Relaxed point defects in BeAl4B2O10 (Pc)

Each is one defect in a periodic cell, named by the atoms that it adds and removes. Nearby atoms may have rearranged, and its site needn't be the most stable one. Unless it was free, the lattice is the bulk crystal's, which may come from another functional.

One interstitial H atom (Al16B8Be4HO40, net moment 1 μB), relaxed in r2SCAN with the lattice free:
69
Lattice="7.2892 4.3302 0.0754 -7.2941 4.3384 -0.0802 18.6451 -0.0154 9.0783" pbc="T T T"
O 0.411 4.369 0.431
O 7.775 4.391 0.547
Be 0.712 2.897 0.644
Be 0.738 7.256 0.662
Al -0.959 5.422 0.918
Al 6.369 5.398 1
B -2.659 3.644 1.254
B 4.684 3.628 1.332
O 4.654 6.527 1.35
O 4.694 2.185 1.35
O -3.883 4.366 1.499
H 1.708 5.111 1.544
O 3.467 4.329 1.593
O 7.414 2.145 2.147
O 7.429 6.47 2.14
O -1.7 4.296 2.228
O 5.631 4.294 2.305
Al 4.014 5.523 2.964
Al 11.293 5.52 3.037
B 8.362 1.453 3.205
B 8.339 5.797 3.233
O 9.673 6.384 3.218
O 9.694 2.057 3.255
O 0.921 4.396 3.327
O 8.234 4.399 3.356
Al 6.658 3.381 3.495
Al 6.641 7.719 3.491
O 5.191 2.191 4.003
O 5.196 6.521 4.002
O 3.506 4.39 4.421
O 7.727 2.173 4.489
Al 9.223 3.315 4.519
O 10.795 4.389 4.5
O 7.724 6.495 4.484
Al 9.23 7.638 4.521
O 6.144 4.281 4.979
O 13.425 4.279 5.057
Be 6.424 5.752 5.174
Be 13.728 5.748 5.257
Al 12.027 3.256 5.499
Al 12.033 7.59 5.496
B 10.315 5.025 5.833
O 10.35 2.135 5.867
B 17.608 5.021 5.911
O 10.341 6.47 5.857
O 9.088 4.311 6.084
O 16.383 4.305 6.164
O 13.111 2.193 6.633
O 13.108 6.533 6.645
O 11.271 4.365 6.808
O 18.567 4.359 6.881
Al 16.975 3.135 7.535
Al 16.974 7.47 7.529
O 15.355 2.275 7.714
B 14.021 2.867 7.723
O 15.349 6.618 7.722
B 14.014 7.202 7.741
O 13.914 4.268 7.839
O 21.197 4.264 7.951
Al 12.334 5.271 7.975
Al 19.616 5.28 8.048
O 18.168 2.13 8.585
O 18.166 6.475 8.58
O 16.464 4.264 8.994
Al 14.905 5.343 9.003
O 20.693 6.51 9.034
O 20.694 2.157 9.063
O 23.785 4.263 9.073
Al 22.21 5.347 9.098
